Relaxed structures from a DFT study of the aqueous equilibrium [Ir(OH)2(H2O)4]²⁺ ⇌ [Ir(OH)3(H2O)3]⁺ + H⁺

They can include metastable forms and fragments. Learned potentials proposed many of the starting structures.

A dissolved species (10 H, 1 Ir and 6 O atoms, charge +2, doublet), relaxed in B3LYP-D4 in a continuum of water:
17
pbc="F F F"
Ir 0.085 -0.115 0.048
O -0.601 0.176 1.964
O -0.365 -1.955 0.274
O -1.86 0.271 -0.637
O 0.74 -0.369 -1.884
O 0.339 1.953 -0.205
O 1.909 -0.272 0.585
H -2.569 0.04 -0.009
H -0.665 -0.656 2.471
H 0.135 -0.897 -2.441
H 0.542 2.459 0.603
H 1.993 -0.213 1.554
H -0.151 -2.466 -0.527
H 1.61 -0.811 -1.933
H -0.051 0.781 2.499
H -2.099 -0.132 -1.492
H 1.007 2.205 -0.869

A dissolved species (10 H, 1 Ir and 6 O atoms, charge +2, doublet), relaxed in B3LYP-D4 in a continuum of water:
17
pbc="F F F"
Ir 0.118 -0.181 -0.017
O 0.922 1.514 0.923
O -0.667 -0.817 1.773
O 1.787 -1.066 0.252
O 0.877 0.52 -1.794
O -1.599 0.997 -0.276
O -0.774 -1.659 -0.828
H 1.055 2.281 0.336
H 0.425 1.835 1.698
H -0.041 -0.772 2.522
H -0.987 -1.74 1.74
H 1.783 -1.568 1.087
H 0.257 0.454 -2.546
H 1.689 0.052 -2.069
H -1.858 1.171 -1.199
H -2.394 0.672 0.185
H -0.593 -1.694 -1.785

A dissolved species (10 H, 1 Ir and 6 O atoms, charge +2, doublet), relaxed in B3LYP-D4 in a continuum of water:
17
pbc="F F F"
Ir -0.087 0.185 0.07
O -0.13 -1.807 -0.591
O -1.98 0.147 0.307
O 0.167 1.97 0.692
O 0.312 -0.434 1.99
O 1.973 0.083 -0.322
O -0.448 0.759 -1.87
H 0.269 0.297 2.637
H -2.212 -0.104 1.219
H 2.211 -0.195 -1.226
H -0.697 -1.97 -1.367
H -1.359 1.085 -2.003
H 0.024 2.611 -0.027
H -0.29 -1.127 2.322
H -0.37 -2.475 0.078
H 2.473 -0.489 0.289
H 0.145 1.463 -2.197

A dissolved species (10 H, 1 Ir and 6 O atoms, charge +2, doublet), relaxed in B3LYP-D4 in a continuum of water:
17
pbc="F F F"
Ir -0.156 0.183 -0.162
O -0.533 1.317 -1.648
O -1.114 -1.383 -1.087
O 0.822 1.77 0.702
O 0.479 -1.077 1.394
O 1.646 -0.355 -1.093
O -1.784 0.515 0.775
H -1.045 0.829 -2.318
H 2.446 0.002 -0.665
H 0.612 2.624 0.278
H -1.984 -1.579 -0.688
H -1.708 1.312 1.332
H -0.088 -1.857 1.539
H 1.789 -1.314 -1.2
H 0.597 -0.651 2.263
H 0.63 1.883 1.653
H -0.611 -2.219 -1.076

A dissolved species (10 H, 1 Ir and 6 O atoms, charge +2, doublet), relaxed in B3LYP-D4 in a continuum of water:
17
pbc="F F F"
Ir 0.117 0.007 -0.094
O -0.447 1.91 -0.629
O 0.293 -0.583 -1.9
O 0.635 -1.899 0.474
O -0.271 0.524 1.901
O -1.887 -0.613 -0.091
O 1.893 0.685 0.083
H 0.294 2.446 -0.974
H 0.12 0.149 -2.52
H -2.473 -0.16 -0.724
H 2.511 -0.022 0.342
H 1.07 -2.4 -0.243
H 0.254 0.05 2.571
H 1.237 -1.94 1.242
H -0.184 1.476 2.097
H -2.016 -1.571 -0.224
H -1.146 1.94 -1.31

A dissolved species (10 H, 1 Ir and 6 O atoms, charge +2, doublet), relaxed in B3LYP-D4 in a continuum of water:
17
pbc="F F F"
Ir -0.132 -0.17 0.011
O 0.03 1.118 1.66
O 1.228 1.135 -0.913
O 1.421 -1.269 0.79
O -1.301 -1.269 1.042
O -1.655 0.977 -0.759
O -0.228 -1.202 -1.59
H -2.231 -1.019 0.892
H 1.126 -2.117 1.175
H 0.886 1.071 2.125
H 2.068 0.735 -1.204
H 0.406 -1.942 -1.567
H -2.129 0.531 -1.488
H 2.114 -1.492 0.139
H -0.136 2.06 1.471
H -2.335 1.228 -0.105
H 0.87 1.625 -1.677

A dissolved species (10 H, 1 Ir and 6 O atoms, charge +2, doublet), relaxed in B3LYP-D4 in a continuum of water:
17
pbc="F F F"
Ir 0.149 0.243 -0.022
O 1.268 -1.32 0.821
O 0.817 -0.267 -1.897
O -1.403 -1.164 -0.142
O -0.451 0.754 1.875
O -0.968 1.538 -0.868
O 1.651 1.39 0.229
H 0.947 -1.637 1.686
H 1.388 -2.107 0.259
H 0.309 0.167 -2.61
H 0.79 -1.225 -2.082
H -2.196 -0.964 0.388
H -1.712 -1.361 -1.046
H -1.4 0.973 1.948
H 0.036 1.523 2.231
H -1.443 2.073 -0.207
H 2.218 1.383 -0.564

A dissolved species with 12 outer waters (34 H, 1 Ir and 18 O atoms, charge +2, doublet), relaxed in B3LYP-D4 in a continuum of water:
53
pbc="F F F"
Ir 1.14 0.604 0.257
O 0.084 -1.052 -0.426
O -0.497 1.348 1.003
O 2.242 2.035 0.906
O 1.527 -0.413 2.007
O 2.776 -0.246 -0.63
O 0.774 1.624 -1.499
H 1.487 0.21 2.813
H -0.578 1.14 1.95
H 2.636 -0.52 -1.596
H -0.486 -0.835 -1.224
H 0.103 1.095 -2.035
H 2.306 2.743 0.242
H 0.81 -1.087 2.149
H -0.415 -1.501 0.319
H 3.108 -1.074 -0.155
H 0.321 2.492 -1.274
O 1.579 -3.33 -1.348
H 1.077 -4.147 -1.486
H 0.936 -2.668 -1.022
O -0.492 3.71 -0.471
H -1.336 3.941 -0.888
H -0.721 3.089 0.253
O 1.326 1.145 4.062
H 1.717 2.011 3.869
H 0.355 1.309 4.14
O -3.482 0.751 -2.396
H -4.146 0.066 -2.57
H -3.428 0.817 -1.41
O -0.924 -0.04 -2.593
H -1.88 0.219 -2.66
H -0.599 -0.341 -3.472
O -3.1 0.972 0.318
H -3.547 1.781 0.612
H -2.135 1.155 0.445
O -2.779 -0.577 2.689
H -2.362 0.117 3.246
H -3.03 -0.103 1.866
O 3.54 -2.536 0.404
H 3.266 -2.633 1.329
H 2.878 -3.046 -0.118
O 2.513 -1.279 -3.015
H 2.217 -2.142 -2.654
H 1.814 -1.021 -3.654
O -0.676 -1.994 1.874
H -0.775 -2.937 2.072
H -1.49 -1.53 2.227
O -1.429 1.398 4.199
H -1.693 1.297 5.128
H -1.741 2.284 3.952
O 0.435 -0.744 -4.853
H 0.217 -1.528 -5.382
H 0.556 -0.029 -5.498

A dissolved species with 12 outer waters (34 H, 1 Ir and 18 O atoms, charge +2, doublet), relaxed in B3LYP-D4 in a continuum of water:
53
pbc="F F F"
Ir 0.177 -0.165 -0.624
O -0.527 -2.044 -1.064
O -1.577 0.367 -0.006
O 1.035 1.523 -0.163
O 0.778 -0.853 1.22
O 1.943 -0.835 -1.427
O -0.356 0.504 -2.507
H 0.533 -0.235 1.978
H -1.816 -0.015 0.873
H 2.389 -0.148 -2.016
H -1.252 -2.15 -1.767
H -1.342 0.402 -2.628
H 0.934 2.175 -0.887
H 0.305 -1.71 1.424
H -0.79 -2.534 -0.235
H 2.64 -1.081 -0.738
H -0.21 1.498 -2.569
O 3.3 1.035 -2.68
H 3.618 1.406 -1.826
H 2.749 1.733 -3.069
O -0.023 0.645 3.237
H 0.51 0.62 4.047
H -0.008 1.583 2.913
O -0.658 -5.347 2.537
H -0.224 -5.334 3.405
H -1.502 -5.8 2.694
O 3.755 1.525 0.032
H 4.115 2.26 0.55
H 2.771 1.583 0.109
O -2.349 -2.314 -2.891
H -3.003 -2.994 -2.668
H -2.818 -1.453 -2.801
O -2.258 -0.733 2.444
H -3.115 -0.518 2.842
H -1.58 -0.235 2.955
O -0.043 3.083 -2.217
H -0.002 3.8 -2.868
H -0.789 3.281 -1.591
O -1.916 3.128 -0.246
H -1.907 2.145 -0.186
H -1.373 3.386 0.525
O -0.902 -2.886 1.403
H -1.568 -2.34 1.875
H -0.845 -3.768 1.847
O 0.025 2.982 1.895
H 0.649 3.674 2.164
H 0.475 2.488 1.162
O -3.021 0.249 -2.323
H -2.819 0.356 -1.365
H -3.618 0.97 -2.571
O 3.905 -1.194 0.281
H 3.596 -1.498 1.148
H 4.009 -0.216 0.371

A dissolved species with 12 outer waters (34 H, 1 Ir and 18 O atoms, charge +2, doublet), relaxed in B3LYP-D4 in a continuum of water:
53
pbc="F F F"
Ir -0.108 -0.391 -0.637
O -0.238 -2.369 -1.215
O -1.989 -0.372 -0.245
O 0.185 1.438 -0.052
O 0.43 -1.008 1.25
O 1.874 -0.522 -1.205
O -0.624 0.22 -2.545
H -0.036 -0.492 1.982
H -2.215 -0.811 0.609
H 2.079 0.093 -1.954
H -0.848 -2.498 -2.007
H -1.369 0.895 -2.481
H 0.311 2.073 -0.795
H 0.149 -1.958 1.377
H -0.523 -2.946 -0.452
H 2.564 -0.379 -0.469
H 0.161 0.645 -2.999
O 1.7 1.244 -3.236
H 1.583 2.146 -2.84
H 2.115 1.353 -4.105
O 1.031 3.401 -1.815
H 0.507 4.133 -2.173
H 1.679 3.802 -1.177
O 2.208 2.022 1.611
H 1.913 2.091 2.532
H 1.403 1.779 1.08
O -1.667 -2.318 -3.401
H -1.517 -1.353 -3.43
H -2.627 -2.423 -3.3
O -2.736 1.654 -1.959
H -2.764 1.065 -1.173
H -2.549 2.539 -1.609
O -1.577 2.427 1.752
H -0.993 2.115 1.015
H -2.48 2.366 1.404
O -0.737 -3.388 1.167
H -1.559 -3.039 1.576
H -0.531 -4.264 1.579
O -0.074 -5.811 2.222
H -0.762 -6.487 2.108
H 0.098 -5.799 3.177
O 3.635 -0.071 0.639
H 3.703 -0.806 1.268
H 3.201 0.667 1.137
O -2.656 -1.676 2.13
H -3.577 -1.684 2.43
H -2.176 -1.048 2.716
O -0.935 0.215 3.13
H -0.523 0.4 3.988
H -1.218 1.089 2.747
O 2.749 4.268 0.095
H 3.683 4.261 -0.165
H 2.649 3.51 0.72
